Relaxed crystal structures

SrPb2Sn2 (Cmcm), relaxed in r2SCAN:
{"group": "Cmcm", "cell": {"a": 4.751, "b": 17.811, "c": 7.233}, "sites": [["Sr", "4c", 0, 0.3833, 0.25], ["Pb", "4a", 0, 0, 0], ["Pb", "4c", 0, 0.5919, 0.25], ["Sn", "8f", 0, 0.1984, 0.0462]]}

Pb3Sn2 (Cmcm), relaxed in r2SCAN:
{"group": "Cmcm", "cell": {"a": 4.723, "b": 17.713, "c": 7.239}, "sites": [["Pb", "4c", 0, 0.3802, 0.25], ["Pb", "4a", 0, 0, 0], ["Pb", "4c", 0, 0.5882, 0.25], ["Sn", "8f", 0, 0.1963, 0.0404]]}

In2Sn2Bi (Cmcm), relaxed in r2SCAN:
{"group": "Cmcm", "cell": {"a": 4.612, "b": 17.012, "c": 7.408}, "sites": [["Bi", "4c", 0, 0.4282, 0.25], ["In", "4a", 0, 0, 0], ["In", "4c", 0, 0.6277, 0.25], ["Sn", "8f", 0, 0.1915, -0.0433]]}

In2PbSn2 (Cmcm), relaxed in r2SCAN:
{"group": "Cmcm", "cell": {"a": 4.552, "b": 17.33, "c": 7.186}, "sites": [["Pb", "4c", 0, 0.3814, 0.25], ["In", "4a", 0, 0, 0], ["In", "4c", 0, 0.5796, 0.25], ["Sn", "8f", 0, 0.1919, 0.0429]]}

Pb3Sn2 (Cmcm), relaxed in PBEsol:
{"group": "Cmcm", "cell": {"a": 4.864, "b": 17.136, "c": 6.963}, "sites": [["Pb", "4c", 0, 0.3854, 0.25], ["Pb", "4a", 0, 0, 0], ["Pb", "4c", 0, 0.5947, 0.25], ["Sn", "8f", 0, 0.1957, 0.0287]]}

Ga (Cmmm), relaxed in r2SCAN:
{"group": "Cmmm", "cell": {"a": 3.949, "b": 15.976, "c": 2.848}, "sites": [["Ga", "2a", 0, 0, 0], ["Ga", "4i", 0, 0.1912, 0], ["Ga", "4j", 0, 0.4024, 0.5]]}

CaSn4 (Cmcm), relaxed in r2SCAN:
{"group": "Cmcm", "cell": {"a": 4.587, "b": 17.363, "c": 6.907}, "sites": [["Ca", "4c", 0, 0.3874, 0.25], ["Sn", "4a", 0, 0, 0], ["Sn", "4c", 0, 0.5876, 0.25], ["Sn", "8f", 0, 0.1952, 0.0389]]}
